Relaxed structures: Fm-3m CaF2(111) on P63mc GaN(0001)B

3 cells of CaF2(111) on 4 of GaN(0001)B, with [11-2] along [11-20]; the film is strained by −4.2% and −4.2% in the plane and +4.7% along its normal. The learned potential PET-MAD placed the film on the substrate, for up to three pairs of terminations. DFT then relaxed up to 6 Å on each side of the interface, with the rest of the substrate held and the rest of the film rigid, and the same atoms of each slab alone.

The interface (18 Ca, 36 F, 36 Ga and 36 N atoms), relaxed in r2SCAN+rVV10:
126
Lattice="6.3647 0 0 3.1824 5.512 0 0 0 56" pbc="T T F"
N 3.184 5.51 6.736
Ga 1.424 0.818 7.836
Ga 4.944 0.817 7.837
Ga 3.183 3.868 7.834
N 3.182 1.832 8.263
Ga 6.364 3.672 8.434
N 6.365 1.86 8.716
N 4.795 4.577 8.715
N 7.934 4.577 8.714
Ga 3.182 1.835 10.408
Ga 6.365 1.818 10.642
Ga 4.758 4.6 10.642
Ga 7.971 4.6 10.641
N 1.62 0.933 11.204
N 4.744 0.933 11.203
N 3.182 3.638 11.203
N 6.364 3.672 11.244
Ga 1.591 0.919 13.167
Ga 4.774 0.919 13.167
Ga 3.182 3.675 13.167
Ga 6.365 3.675 13.167
N 3.182 1.837 13.806
N 6.365 1.837 13.806
N 4.774 4.593 13.806
N 7.956 4.593 13.806
Ga 3.182 1.837 15.758
Ga 6.365 1.837 15.758
Ga 4.774 4.593 15.758
Ga 7.956 4.593 15.758
N 1.591 0.919 16.397
N 4.774 0.919 16.397
N 3.182 3.675 16.397
N 6.365 3.675 16.397
Ga 1.591 0.919 18.349
Ga 4.774 0.919 18.349
Ga 3.182 3.675 18.349
Ga 6.365 3.675 18.349
N 3.182 1.837 18.988
N 6.365 1.837 18.988
N 4.774 4.593 18.988
N 7.956 4.593 18.988
Ga 3.182 1.837 20.941
Ga 6.365 1.837 20.941
Ga 4.774 4.593 20.941
Ga 7.956 4.593 20.941
N 1.591 0.919 21.58
N 4.774 0.919 21.58
N 3.182 3.675 21.58
N 6.365 3.675 21.58
Ga 1.591 0.919 23.532
Ga 4.774 0.919 23.532
Ga 3.182 3.675 23.532
Ga 6.365 3.675 23.532
N 3.182 1.837 24.171
N 6.365 1.837 24.171
N 4.774 4.593 24.171
N 7.956 4.593 24.171
Ga 3.17 1.818 26.118
Ga 6.388 1.835 26.118
Ga 4.764 4.614 26.118
Ga 7.956 4.593 26.12
N 1.591 0.918 26.752
N 4.788 0.911 26.762
N 3.169 3.667 26.762
N 6.365 3.69 26.762
Ga 4.82 1.116 28.685
Ga 3.332 3.537 28.685
Ga 6.172 3.615 28.686
Ga 1.593 0.919 28.76
N 3.197 1.78 29.353
N 6.409 1.877 29.352
N 4.718 4.61 29.353
F 7.956 4.593 29.381
F 1.595 0.917 31.463
F 4.777 2.755 31.479
Ca 3.635 1.058 31.922
Ca 6.818 2.613 31.922
Ca 3.88 4.593 31.923
F 5.697 0.671 32.711
F 2.513 3 32.711
F 6.124 4.593 32.711
F 3.671 0.997 34.316
F 6.854 2.675 34.316
F 3.81 4.592 34.316
Ca 5.826 0.894 35.166
Ca 2.644 2.777 35.166
Ca 5.866 4.591 35.166
F 1.596 0.917 36.03
F 4.779 2.754 36.03
F 7.961 4.592 36.004
F 5.84 0.917 37.585
F 2.658 2.754 37.585
F 5.84 4.591 37.585
Ca 1.597 0.917 38.439
Ca 4.779 2.754 38.439
Ca 7.962 4.591 38.439
F 3.718 0.915 39.293
F 6.9 2.752 39.293
F 3.718 4.59 39.293
F 1.597 0.917 40.866
F 4.779 2.754 40.866
F 7.962 4.591 40.866
Ca 3.719 0.917 41.72
Ca 6.901 2.754 41.72
Ca 3.719 4.591 41.72
F 5.84 0.915 42.574
F 2.657 2.752 42.574
F 5.84 4.59 42.574
F 3.717 0.913 44.146
F 6.899 2.75 44.146
F 3.717 4.588 44.146
Ca 5.835 0.914 45.008
Ca 2.652 2.751 45.008
Ca 5.835 4.589 45.008
F 1.595 0.912 45.86
F 4.777 2.749 45.86
F 7.96 4.587 45.86
F 5.844 0.915 47.41
F 2.661 2.752 47.41
F 5.844 4.59 47.41
Ca 1.599 0.912 48.277
Ca 4.781 2.75 48.277
Ca 7.964 4.587 48.277
F 3.722 0.915 49.171
F 6.904 2.752 49.171
F 3.722 4.589 49.171

The strained slab of Fm-3m CaF2(111) alone (18 Ca and 36 F atoms), relaxed in r2SCAN+rVV10:
54
Lattice="6.3647 0 0 3.1824 5.512 0 0 0 32" pbc="T T F"
F 1.602 0.916 6.934
F 4.784 2.753 6.934
F 7.967 4.59 6.934
Ca 3.723 0.916 7.817
Ca 6.906 2.753 7.816
Ca 3.723 4.59 7.817
F 5.845 0.916 8.675
F 2.662 2.753 8.675
F 5.845 4.59 8.675
F 3.723 0.915 10.223
F 6.905 2.753 10.224
F 3.723 4.59 10.223
Ca 5.845 0.915 11.081
Ca 2.662 2.752 11.082
Ca 5.845 4.59 11.082
F 1.602 0.915 11.935
F 4.784 2.752 11.935
F 7.966 4.59 11.935
F 5.844 0.914 13.501
F 2.662 2.751 13.501
F 5.844 4.589 13.501
Ca 1.601 0.914 14.356
Ca 4.784 2.751 14.356
Ca 7.966 4.589 14.356
F 3.722 0.912 15.209
F 6.904 2.75 15.209
F 3.722 4.587 15.209
F 1.601 0.914 16.782
F 4.783 2.751 16.782
F 7.966 4.589 16.782
Ca 3.723 0.914 17.637
Ca 6.905 2.751 17.637
Ca 3.723 4.589 17.637
F 5.844 0.912 18.49
F 2.661 2.75 18.49
F 5.844 4.587 18.49
F 3.721 0.91 20.063
F 6.904 2.748 20.063
F 3.721 4.585 20.063
Ca 5.839 0.911 20.925
Ca 2.656 2.749 20.925
Ca 5.839 4.586 20.925
F 1.599 0.909 21.776
F 4.782 2.747 21.776
F 7.964 4.584 21.776
F 5.848 0.912 23.327
F 2.665 2.75 23.327
F 5.848 4.587 23.327
Ca 1.603 0.91 24.194
Ca 4.785 2.747 24.194
Ca 7.968 4.584 24.194
F 3.726 0.912 25.087
F 6.908 2.749 25.087
F 3.726 4.587 25.087

The interface (18 Ca, 36 F, 36 Ga and 36 N atoms), relaxed in r2SCAN+rVV10:
126
Lattice="6.3647 0 0 3.1824 5.512 0 0 0 56" pbc="T T F"
Ga 3.228 1.865 6.857
Ga 6.317 1.863 6.859
Ga 4.772 4.534 6.859
N 1.591 0.916 7.134
N 4.772 0.914 7.154
N 3.172 3.68 7.152
N 6.371 3.676 7.152
Ga 4.773 0.88 9.085
Ga 3.151 3.691 9.085
Ga 6.397 3.692 9.085
Ga 1.591 0.917 9.208
N 3.186 1.838 9.754
N 6.36 1.838 9.754
N 4.773 4.587 9.754
N 7.956 4.591 9.778
Ga 3.182 1.837 11.708
Ga 6.365 1.837 11.708
Ga 4.774 4.593 11.708
Ga 7.956 4.593 11.708
N 1.591 0.919 12.347
N 4.774 0.919 12.347
N 3.182 3.675 12.347
N 6.365 3.675 12.347
Ga 1.591 0.919 14.299
Ga 4.774 0.919 14.299
Ga 3.182 3.675 14.299
Ga 6.365 3.675 14.299
N 3.182 1.837 14.938
N 6.365 1.837 14.938
N 4.774 4.593 14.938
N 7.956 4.593 14.938
Ga 3.182 1.837 16.891
Ga 6.365 1.837 16.891
Ga 4.774 4.593 16.891
Ga 7.956 4.593 16.891
N 1.591 0.919 17.53
N 4.774 0.919 17.53
N 3.182 3.675 17.53
N 6.365 3.675 17.53
Ga 1.591 0.919 19.482
Ga 4.774 0.919 19.482
Ga 3.182 3.675 19.482
Ga 6.365 3.675 19.482
N 3.182 1.837 20.121
N 6.365 1.837 20.121
N 4.774 4.593 20.121
N 7.956 4.593 20.121
Ga 3.182 1.837 22.073
Ga 6.365 1.837 22.073
Ga 4.774 4.593 22.073
Ga 7.956 4.593 22.073
N 1.591 0.919 22.712
N 4.774 0.919 22.712
N 3.182 3.675 22.712
N 6.365 3.675 22.712
Ga 6.368 3.681 24.624
Ga 1.616 0.936 24.674
Ga 4.755 0.937 24.674
Ga 3.184 3.658 24.674
N 6.369 1.844 25.242
N 4.777 4.6 25.245
N 7.958 4.601 25.247
N 3.186 1.846 25.467
Ga 6.374 1.966 27.157
Ga 4.88 4.546 27.163
Ga 7.858 4.549 27.168
Ga 3.189 1.853 27.554
N 6.368 3.683 27.861
N 1.504 0.871 27.95
N 4.882 0.878 27.951
N 3.184 3.809 27.956
Ga 6.375 0.022 28.852
F 6.434 0.155 30.819
F 3.266 2.034 30.98
F 6.466 3.872 31.038
Ca 2.28 0.193 31.761
Ca 5.357 2.09 31.758
Ca 8.538 3.796 31.816
F 4.406 0.207 32.637
F 7.472 1.944 32.63
F 4.299 3.93 32.635
F 2.243 0.198 34.193
F 5.383 2.064 34.189
F 8.56 3.843 34.19
Ca 4.342 0.203 35.045
Ca 7.511 2.026 35.05
Ca 4.335 3.88 35.046
F 6.455 0.197 35.894
F 3.274 2.039 35.905
F 6.459 3.875 35.906
F 4.338 0.206 37.464
F 7.521 2.043 37.464
F 4.338 3.88 37.464
Ca 6.46 0.206 38.319
Ca 3.277 2.043 38.319
Ca 6.46 3.88 38.319
F 2.216 0.204 39.172
F 5.398 2.042 39.172
F 8.581 3.879 39.172
F 6.46 0.206 40.745
F 3.277 2.043 40.745
F 6.46 3.88 40.745
Ca 2.217 0.206 41.599
Ca 5.399 2.043 41.599
Ca 8.581 3.88 41.599
F 4.338 0.204 42.453
F 7.52 2.042 42.453
F 4.338 3.879 42.453
F 2.215 0.202 44.026
F 5.398 2.039 44.026
F 8.58 3.877 44.026
Ca 4.333 0.203 44.888
Ca 7.515 2.041 44.888
Ca 4.333 3.878 44.888
F 6.458 0.201 45.739
F 3.275 2.038 45.739
F 6.458 3.876 45.739
F 4.342 0.204 47.29
F 7.524 2.041 47.29
F 4.342 3.879 47.29
Ca 6.462 0.201 48.156
Ca 3.279 2.039 48.156
Ca 6.462 3.876 48.156
F 2.22 0.204 49.05
F 5.402 2.041 49.05
F 8.584 3.878 49.05
